Relaxed structures: Sn3O4

The amount of Zr in Sn3O4 was varied, by putting it in place of one Sn atom (6-fold site) in cells of 28 and 14 atoms. In each cell the atoms and the lattice relaxed.

Zr substituting for Sn (6-fold site) in Sn3O4 (P21/c), 8.33% Zr, relaxed in HSE06+D3 (VASP):
28
Lattice="-0.4501 4.8744 5.7788 -0.4535 -4.8567 5.7636 8.157 0.0027 0.0217" pbc="T T T"
Zr 0 0 0
O 7.24 -0.968 1.621
Sn 5.361 0.002 1.697
Sn -0.227 -2.428 2.882
O 1.644 -1.541 2.887
O 6.059 1.541 2.883
Sn -0.225 2.437 2.889
Sn 2.323 0.001 4.087
O 0.456 0.969 4.186
O 7.027 -1.469 4.501
O 7.011 3.39 4.481
Sn 5.142 -2.411 4.572
Sn 5.147 2.417 4.564
O 5.803 -3.961 5.771
O 1.424 -0.866 5.785
Sn -0.452 0.009 5.771
O 5.829 0.886 5.779
O 1.451 3.981 5.793
Sn 2.106 -2.396 7
Sn 2.111 2.432 6.992
O 0.242 -3.369 7.083
O 0.226 1.489 7.064
O 6.798 -0.948 7.378
Sn 4.93 0.019 7.477
O 1.194 -1.521 8.681
O 5.609 1.561 8.677
Sn 1.892 0.018 9.867
O 0.014 0.988 9.943

Zr substituting for Sn (6-fold site) in Sn3O4 (P21/c), 8.33% Zr, relaxed in rVV10 (our DFT code):
28
Lattice="-0.482 4.9775 5.8795 -0.486 -4.9651 5.8689 8.2947 0.0033 -0.0128" pbc="T T T"
Zr 0 0 0
O 7.387 -0.98 1.618
Sn 5.459 -0.014 1.72
Sn -0.243 -2.483 2.934
O 6.124 1.609 2.889
Sn -0.241 2.489 2.94
O 1.692 -1.624 2.953
Sn 2.346 0.004 4.128
O 0.441 0.984 4.25
O 7.125 3.459 4.54
O 7.132 -1.501 4.553
Sn 5.221 2.479 4.64
Sn 5.212 -2.458 4.66
O 5.869 -4.089 5.829
O 5.877 0.869 5.841
O 1.45 -0.853 5.895
Sn -0.484 0.006 5.874
O 1.458 4.104 5.907
Sn 2.106 -2.463 7.096
Sn 2.115 2.474 7.076
O 0.202 -3.444 7.195
O 0.194 1.517 7.183
O 6.885 -0.968 7.486
Sn 4.98 0.012 7.608
O 1.203 -1.593 8.847
O 5.634 1.639 8.783
Sn 1.868 0.029 10.016
O -0.06 0.996 10.117

Zr substituting for Sn (6-fold site) in Sn3O4 (P21/c), 8.33% Zr, relaxed in r2SCAN+D3(BJ) (our DFT code):
28
Lattice="-0.4687 4.8742 5.7701 -0.4715 -4.8559 5.7545 8.1711 0.0023 -0.0031" pbc="T T T"
Zr 0 0 0
O 7.248 -0.964 1.601
Sn 5.364 -0.005 1.672
Sn -0.236 -2.428 2.877
O 1.642 -1.544 2.883
O 6.057 1.543 2.851
Sn -0.234 2.437 2.885
Sn 2.315 0.007 4.077
O 0.441 0.966 4.174
Sn 5.139 -2.404 4.544
O 7.03 -1.473 4.476
Sn 5.142 2.419 4.533
O 7.01 3.383 4.453
O 5.79 -3.964 5.736
O 5.818 0.881 5.744
O 1.412 -0.86 5.778
Sn -0.47 0.009 5.762
O 1.441 3.985 5.786
Sn 2.089 -2.399 6.988
O 0.2 1.494 7.046
Sn 2.092 2.425 6.977
O 0.221 -3.363 7.068
O 6.79 -0.945 7.348
Sn 4.916 0.014 7.445
O 5.589 1.565 8.639
O 1.173 -1.522 8.671
Sn 1.867 0.026 9.85
O -0.017 0.985 9.92

Zr substituting for Sn (6-fold site) in Sn3O4 (P21/c), 16.7% Zr, relaxed in HSE06+D3 (VASP):
14
Lattice="0.0024 4.8799 0.0146 -0.4428 0.0172 5.7944 8.1472 0.0038 0.0333" pbc="T T T"
Zr 0 0 0
O 1.906 3.992 0.03
O 0.687 1.505 1.312
Sn 2.567 2.457 1.251
Sn 5.361 0.011 1.724
O 7.241 3.917 1.658
O 6.055 1.547 2.917
Sn -0.22 2.449 2.905
O 1.651 3.354 2.925
Sn 2.346 4.89 4.118
O 0.465 0.984 4.185
O 7.019 3.396 4.53
Sn 5.139 2.444 4.591
O 5.8 0.909 5.812

Zr substituting for Sn (6-fold site) in Sn3O4 (P21/c), 16.7% Zr, relaxed in rVV10 (our DFT code):
14
Lattice="0.0046 4.9808 0.0104 -0.4748 0.012 5.8924 8.2952 0.0076 0.0001" pbc="T T T"
Zr 0 0 0
O 1.946 4.107 0.039
Sn 2.6 2.494 1.236
O 0.683 1.531 1.323
O 7.396 4.008 1.649
Sn 5.47 4.982 1.752
O 6.127 1.622 2.915
Sn -0.235 2.496 2.951
O 1.698 3.378 2.988
Sn 2.355 0.018 4.15
O 0.429 0.992 4.253
O 7.142 3.47 4.58
Sn 5.225 2.506 4.667
O 5.879 0.893 5.864

Zr substituting for Sn (6-fold site) in Sn3O4 (P21/c), 16.7% Zr, relaxed in r2SCAN+D3(BJ) (our DFT code):
14
Lattice="0.0024 4.8771 0.0151 -0.4612 0.0178 5.7878 8.1744 0.0039 0.0096" pbc="T T T"
Zr 0 0 0
O 1.914 3.991 0.032
O 0.683 1.511 1.307
Sn 2.569 2.451 1.25
O 7.261 3.918 1.639
Sn 5.378 4.882 1.714
O 6.068 1.546 2.889
Sn -0.229 2.447 2.901
O 1.648 3.353 2.924
Sn 2.337 0.017 4.098
O 0.454 0.981 4.174
O 7.033 3.388 4.505
Sn 5.147 2.447 4.562
O 5.801 0.908 5.781
